Relaxed structures: Fm-3m ZrO2(111) on R-3m B6As(0001)

3 cells of ZrO2(111) on 1 of B6As(0001), with [11-2] along [11-20]; the film is strained by −1.5% and −1.5% in the plane and +1.8% along its normal. The learned potential PET-MAD placed the film on the substrate, for up to three pairs of terminations. DFT then relaxed up to 6 Å on each side of the interface, with the rest of the substrate held and the rest of the film rigid, and the same atoms of each slab alone.

The interface (10 As, 60 B, 42 O and 21 Zr atoms), relaxed in r2SCAN+rVV10:
133
Lattice="6.13 0 0 -3.065 5.3088 0 0 0 53.76" pbc="T T F"
B 0 0.933 7.157
As 3.064 1.768 7.189
B -2.26 4.849 7.152
B 2.264 4.848 7.156
B 1.479 0.855 8.047
B 4.652 0.855 8.048
B 3.068 3.601 8.043
B -0.001 1.635 8.705
B -1.648 4.491 8.698
B 1.65 4.491 8.7
As 0.001 3.541 9.19
B 0.955 0.548 9.761
B 5.174 0.55 9.762
B 3.067 4.204 9.757
B 2.111 1.218 10.913
B 4.018 1.218 10.913
B 3.065 2.868 10.911
As 0 3.538 11.575
B 3.065 0.173 11.986
B 1.682 2.568 11.986
B 4.448 2.568 11.986
B 1.682 0.971 12.65
B 4.448 0.971 12.65
B 3.065 3.366 12.65
As 0 0 13.103
B 3.065 0.673 13.726
B 2.116 2.318 13.726
B 4.015 2.318 13.726
B -0.949 2.991 14.869
B 0.949 2.991 14.869
B 0 4.636 14.869
As 0 0 15.491
B 0 1.942 15.945
B -1.383 4.338 15.945
B 1.383 4.338 15.945
B -1.383 2.741 16.609
B 1.383 2.741 16.609
B 0 5.136 16.609
As 3.065 1.77 17.063
B 0 2.443 17.686
B -0.949 4.087 17.686
B 0.95 4.087 17.686
B 0 1.096 18.828
B -2.115 4.761 18.828
B 2.115 4.761 18.828
As 3.065 1.77 19.451
B 1.383 0.798 19.905
B 4.747 0.798 19.905
B 3.065 3.712 19.905
B 0 1.597 20.569
B -1.682 4.51 20.569
B 1.682 4.51 20.569
As 0.006 3.536 21.017
B 5.169 0.553 21.627
B 0.938 0.552 21.659
B 3.053 4.218 21.65
B 2.095 1.223 22.824
B 4.003 1.227 22.753
B 3.049 2.877 22.805
As 0.028 3.536 23.406
B 4.469 2.573 23.799
B 3.084 0.164 23.851
B 1.696 2.568 23.946
B 4.515 0.936 24.425
B 1.716 0.936 24.594
B 3.108 3.393 24.552
As 0.002 0.015 25.19
B 3.183 0.658 25.536
B 4.105 2.254 25.477
B 2.295 2.221 25.664
O -1.07 2.72 26.457
O 1.677 2.643 26.942
Zr 0.422 4.618 27.562
Zr 0.02 1.196 27.897
O -1.506 5.11 27.917
Zr 3.653 3.198 28.005
O 4.005 1.179 28.163
O 2.289 4.603 28.654
O -0.399 3.015 28.799
O 0.525 1.124 30.082
O 3.45 2.921 30.114
O 0.378 4.825 30.337
Zr -0.561 3.005 30.93
Zr 2.422 4.75 30.89
Zr 2.478 1.155 31.077
O 4.569 1.247 31.719
O 1.439 2.957 31.707
O -1.676 4.703 31.74
O 2.464 1.2 33.19
O -0.601 2.97 33.19
O 2.464 4.739 33.19
Zr 4.508 1.2 33.947
Zr 1.443 2.97 33.947
Zr -1.622 4.739 33.947
O 0.421 1.2 34.704
O 3.486 2.969 34.704
O 0.421 4.739 34.704
O 4.507 1.2 36.175
O 1.442 2.97 36.175
O -1.623 4.739 36.175
Zr 0.421 1.2 36.933
Zr 3.486 2.97 36.933
Zr 0.421 4.739 36.933
O 2.464 1.2 37.689
O -0.601 2.969 37.689
O 2.464 4.739 37.689
O 0.421 1.2 39.16
O 3.486 2.97 39.16
O 0.421 4.739 39.16
Zr 2.465 1.2 39.918
Zr -0.6 2.97 39.918
Zr 2.465 4.739 39.918
O 4.508 1.2 40.675
O 1.443 2.969 40.675
O -1.622 4.739 40.675
O 2.466 1.198 42.142
O -0.599 2.968 42.142
O 2.466 4.738 42.142
Zr 4.506 1.198 42.896
Zr 1.441 2.968 42.896
Zr -1.624 4.737 42.896
O 0.423 1.198 43.661
O 3.488 2.968 43.661
O 0.423 4.737 43.661
O 4.51 1.198 45.077
O 1.445 2.968 45.077
O -1.62 4.737 45.077
Zr 0.421 1.194 45.841
Zr 3.486 2.963 45.841
Zr 0.421 4.733 45.841
O 2.468 1.2 46.665
O -0.597 2.97 46.665
O 2.468 4.739 46.665

The strained slab of Fm-3m ZrO2(111) alone (42 O and 21 Zr atoms), relaxed in r2SCAN+rVV10:
63
Lattice="6.13 0 0 -3.065 5.3088 0 0 0 33.6" pbc="T T F"
O 4.489 1.211 7.066
O 1.424 2.981 7.066
O -1.641 4.75 7.066
Zr 0.402 1.21 7.883
Zr 3.467 2.98 7.883
Zr 0.402 4.749 7.883
O 2.445 1.211 8.642
O -0.62 2.98 8.642
O 2.445 4.75 8.642
O 0.402 1.212 10.058
O 3.467 2.981 10.058
O 0.402 4.751 10.058
Zr 2.445 1.212 10.822
Zr -0.62 2.981 10.822
Zr 2.445 4.751 10.822
O 4.488 1.212 11.581
O 1.423 2.981 11.581
O -1.642 4.751 11.581
O 2.445 1.213 13.057
O -0.62 2.983 13.057
O 2.445 4.752 13.057
Zr 4.489 1.213 13.814
Zr 1.423 2.982 13.814
Zr -1.641 4.752 13.814
O 0.402 1.212 14.571
O 3.467 2.982 14.571
O 0.402 4.752 14.571
O 4.488 1.213 16.042
O 1.423 2.983 16.042
O -1.642 4.752 16.042
Zr 0.402 1.213 16.799
Zr 3.467 2.982 16.799
Zr 0.402 4.752 16.799
O 2.445 1.212 17.556
O -0.62 2.982 17.556
O 2.445 4.752 17.556
O 0.401 1.213 19.027
O 3.466 2.983 19.027
O 0.401 4.752 19.027
Zr 2.445 1.213 19.785
Zr -0.62 2.982 19.785
Zr 2.445 4.752 19.785
O 4.488 1.212 20.541
O 1.423 2.982 20.541
O -1.642 4.752 20.541
O 2.447 1.211 22.009
O -0.618 2.981 22.009
O 2.447 4.75 22.009
Zr 4.486 1.211 22.763
Zr 1.421 2.981 22.763
Zr -1.644 4.75 22.763
O 0.404 1.211 23.528
O 3.469 2.98 23.528
O 0.404 4.75 23.528
O 4.491 1.211 24.944
O 1.426 2.981 24.944
O -1.639 4.75 24.944
Zr 0.402 1.206 25.707
Zr 3.467 2.976 25.707
Zr 0.402 4.746 25.707
O 2.449 1.213 26.531
O -0.617 2.982 26.531
O 2.449 4.752 26.531
